Relaxed structures: Fm-3m HoTe(100) on Pmc21 AlGaN2(010) [wurtzite (10-10)]

5 cells of HoTe(100) on 6 of AlGaN2(010), with [001] along [100]; the film is strained by +3.2% and +0.3% in the plane and −0.2% along its normal. The learned potential PET-MAD placed the film on the substrate, for up to three pairs of terminations. DFT then relaxed up to 6 Å on each side of the interface, with the rest of the substrate held and the rest of the film rigid, and the same atoms of each slab alone.

The interface (48 Al, 48 Ga, 20 Ho, 96 N and 20 Te atoms), relaxed in r2SCAN+rVV10:
232
Lattice="-6.2829 0 0 -3.1415 -15.2632 0 0 0 46.08" pbc="T T F"
N -6.283 -13.299 6.712
N -3.141 -13.299 6.712
N -6.283 -8.211 6.712
N -3.141 -8.211 6.712
N -6.283 -3.123 6.712
N -3.141 -3.123 6.712
Ga -6.283 -15.093 6.926
Ga -3.142 -15.093 6.926
Ga -6.283 -10.006 6.926
Ga -3.142 -10.006 6.926
Ga -6.283 -4.918 6.926
Ga -3.142 -4.918 6.926
Al -7.853 -12.732 7.475
Al -4.711 -12.732 7.475
Al -7.853 -7.644 7.475
Al -4.711 -7.644 7.475
Al -4.711 -2.557 7.475
Al -1.57 -2.557 7.475
N -7.853 -10.841 7.581
N -4.712 -10.841 7.581
N -4.712 -5.753 7.581
N -1.57 -5.753 7.581
N -4.712 -0.666 7.581
N -1.57 -0.666 7.581
N -7.854 -13.368 9.316
N -4.713 -13.368 9.316
N -7.854 -8.281 9.316
N -4.713 -8.281 9.316
N -4.713 -3.193 9.316
N -1.571 -3.193 9.316
Al -7.854 -15.251 9.4
Al -4.712 -15.251 9.4
Al -7.854 -10.164 9.4
Al -4.712 -10.164 9.4
Al -4.712 -5.076 9.4
Al -1.571 -5.076 9.4
Ga -6.283 -12.733 10.244
Ga -3.142 -12.733 10.244
N -6.283 -10.764 10.226
N -3.142 -10.764 10.226
Ga -6.283 -7.645 10.244
Ga -3.142 -7.645 10.244
N -6.283 -5.677 10.226
N -3.142 -5.677 10.226
Ga -6.283 -2.558 10.244
Ga -3.142 -2.558 10.244
N -6.283 -0.589 10.226
N -3.142 -0.589 10.226
Ga -6.283 -15.261 12.084
Ga -3.142 -15.261 12.084
N -6.283 -13.3 12.113
N -3.142 -13.3 12.113
Ga -6.283 -10.173 12.084
Ga -3.142 -10.173 12.084
N -6.283 -8.212 12.113
N -3.142 -8.212 12.113
Ga -6.283 -5.086 12.084
Ga -3.142 -5.086 12.084
N -6.283 -3.124 12.113
N -3.142 -3.124 12.113
Al -7.854 -12.719 12.985
Al -4.712 -12.719 12.985
N -7.854 -10.831 13.022
N -4.712 -10.831 13.022
Al -4.712 -7.631 12.985
Al -1.571 -7.631 12.985
N -4.712 -5.743 13.022
N -1.571 -5.743 13.022
Al -4.712 -2.544 12.985
Al -1.571 -2.544 12.985
N -4.712 -0.655 13.022
N -1.571 -0.655 13.022
N -7.854 -13.374 14.75
N -4.712 -13.374 14.75
N -7.854 -8.287 14.75
N -4.712 -8.287 14.75
N -4.712 -3.199 14.75
N -1.571 -3.199 14.75
Al -7.854 -10.175 14.787
Al -4.712 -10.175 14.787
Al -4.712 -5.088 14.787
Al -1.571 -5.088 14.787
Al -4.712 0 14.787
Al -1.571 0 14.787
Ga -6.283 -12.717 15.688
Ga -3.142 -12.717 15.688
N -6.283 -10.756 15.659
N -3.142 -10.756 15.659
Ga -6.283 -7.629 15.688
Ga -3.142 -7.629 15.688
N -6.283 -5.668 15.659
N -3.142 -5.668 15.659
Ga -6.283 -2.542 15.688
Ga -3.142 -2.542 15.688
N -6.283 -0.58 15.659
N -3.142 -0.58 15.659
Ga -6.283 -15.261 17.519
Ga -3.142 -15.261 17.519
N -6.283 -13.3 17.548
N -3.142 -13.3 17.548
Ga -6.283 -10.173 17.519
Ga -3.142 -10.173 17.519
N -6.283 -8.212 17.548
N -3.142 -8.212 17.548
Ga -6.283 -5.086 17.519
Ga -3.142 -5.086 17.519
N -6.283 -3.124 17.548
N -3.142 -3.124 17.548
Al -7.854 -12.719 18.42
Al -4.712 -12.719 18.42
Al -4.712 -7.631 18.42
Al -1.571 -7.631 18.42
Al -4.712 -2.544 18.42
Al -1.571 -2.544 18.42
N -7.854 -10.831 18.457
N -4.712 -10.831 18.457
N -4.712 -5.743 18.457
N -1.571 -5.743 18.457
N -4.712 -0.655 18.457
N -1.571 -0.655 18.457
N -7.854 -13.374 20.185
N -4.712 -13.374 20.185
Al -7.854 -10.175 20.222
Al -4.712 -10.175 20.222
N -7.854 -8.287 20.185
N -4.712 -8.287 20.185
Al -4.712 -5.088 20.222
Al -1.571 -5.088 20.222
N -4.712 -3.199 20.185
N -1.571 -3.199 20.185
Al -4.712 0 20.222
Al -1.571 0 20.222
Ga -6.283 -12.717 21.123
Ga -3.142 -12.717 21.123
N -6.283 -10.756 21.094
N -3.142 -10.756 21.094
Ga -6.283 -7.629 21.123
Ga -3.142 -7.629 21.123
N -6.283 -5.668 21.094
N -3.142 -5.668 21.094
Ga -6.283 -2.542 21.123
Ga -3.142 -2.542 21.123
N -6.283 -0.58 21.094
N -3.142 -0.58 21.094
Ga -6.321 -10.161 22.943
Ga -3.119 -10.156 22.939
Ga -6.241 -0.01 22.948
Ga -3.166 0 22.942
N -6.289 -13.307 22.986
N -3.125 -13.32 22.978
N -6.291 -8.206 22.975
N -3.157 -8.203 22.975
Ga -6.267 -5.093 22.961
Ga -3.166 -5.083 22.963
N -6.26 -3.127 22.979
N -3.14 -3.117 22.994
Al -4.692 -12.729 23.814
N -4.718 -10.86 23.769
N -1.577 -5.724 23.844
Al -1.539 -2.546 23.833
N -1.566 -0.659 23.799
Al -7.865 -12.708 23.865
N -7.866 -10.823 23.927
Al -4.726 -7.609 23.862
Al -1.582 -7.616 23.853
Al -4.716 -2.542 23.881
N -4.719 -5.721 23.953
N -4.696 -0.643 23.956
Al -4.691 -15.244 25.5
Al -4.703 -10.228 25.48
N -4.687 -13.356 25.628
N -7.884 -8.29 25.581
N -4.741 -8.337 25.606
Al -1.572 -5.066 25.596
N -1.504 -3.167 25.629
N -7.838 -13.348 25.658
N -4.69 -3.194 25.679
Al -7.842 -15.241 25.785
Al -7.907 -10.151 25.763
Al -4.729 -5.123 25.814
Ga -6.26 -12.559 26.323
Ga -3.088 -2.436 26.333
N -6.227 -10.702 26.525
N -6.353 -0.523 26.505
N -3.26 -10.708 26.563
Ga -6.312 -7.683 26.619
Ga -3.18 -7.675 26.575
N -6.391 -5.681 26.568
N -3.07 -5.66 26.57
N -3.024 -0.552 26.587
Ga -3.125 -12.692 26.776
Ga -6.224 -2.547 26.789
Ho -4.797 -9.645 28.157
Ho -1.657 -6.113 28.322
Ho -1.333 -0.196 28.265
Te -5.387 -12.551 29.594
Ho -8.557 -12.349 29.638
Ho -5.386 -3.26 29.634
Te -2.232 -3.126 29.577
Te -8.195 -9.37 29.669
Te -5.016 -6.232 29.733
Te -4.966 -0.177 29.797
Ho -5.334 -12.385 32.637
Ho -2.157 -9.287 32.577
Ho -5.296 -6.291 32.614
Ho -2.203 -3.196 32.638
Ho -5.339 -0.152 32.685
Te -8.487 -12.362 32.78
Te -5.301 -9.338 32.841
Te -2.155 -6.244 32.837
Te -5.352 -3.212 32.785
Te -2.185 -0.16 32.844
Te -5.328 -12.374 35.641
Te -2.187 -9.321 35.641
Te -5.328 -6.269 35.641
Te -2.187 -3.216 35.641
Te -5.328 -0.163 35.641
Ho -8.471 -12.376 36.044
Ho -5.329 -9.323 36.044
Ho -2.188 -6.27 36.044
Ho -5.329 -3.218 36.044
Ho -2.188 -0.165 36.044
Ho -5.34 -12.368 38.562
Ho -2.198 -9.316 38.562
Ho -5.34 -6.263 38.562
Ho -2.198 -3.211 38.562
Ho -5.34 -0.158 38.562
Te -8.48 -12.369 39.152
Te -5.339 -9.316 39.152
Te -2.198 -6.264 39.152
Te -5.339 -3.211 39.152
Te -2.198 -0.158 39.152

The strained slab of Fm-3m HoTe(100) alone (20 Ho and 20 Te atoms), relaxed in r2SCAN+rVV10:
40
Lattice="-6.2829 0 0 -3.1415 -15.2632 0 0 0 23.04" pbc="T T F"
Te -5.364 -12.219 6.598
Te -2.257 -9.167 6.597
Te -5.363 -6.114 6.598
Te -2.24 -3.062 6.599
Te -5.383 -0.009 6.6
Ho -8.501 -12.219 7.28
Ho -5.405 -9.166 7.28
Ho -2.218 -6.116 7.28
Ho -5.383 -3.062 7.28
Ho -2.244 -0.008 7.28
Ho -5.397 -12.22 9.673
Ho -2.197 -9.168 9.672
Ho -5.398 -6.117 9.673
Ho -2.225 -3.063 9.674
Ho -5.364 -0.011 9.675
Te -8.534 -12.221 10.239
Te -5.345 -9.168 10.239
Te -2.252 -6.116 10.239
Te -5.368 -3.063 10.239
Te -2.224 -0.01 10.239
Te -5.373 -12.22 12.941
Te -2.231 -9.167 12.941
Te -5.373 -6.114 12.941
Te -2.231 -3.062 12.941
Te -5.373 -0.009 12.941
Ho -8.515 -12.222 13.344
Ho -5.374 -9.169 13.344
Ho -2.232 -6.116 13.344
Ho -5.374 -3.064 13.344
Ho -2.232 -0.011 13.344
Ho -5.384 -12.214 15.862
Ho -2.243 -9.162 15.862
Ho -5.384 -6.109 15.862
Ho -2.243 -3.057 15.862
Ho -5.384 -0.004 15.862
Te -8.525 -12.215 16.452
Te -5.383 -9.162 16.452
Te -2.242 -6.11 16.452
Te -5.383 -3.057 16.452
Te -2.242 -0.004 16.452
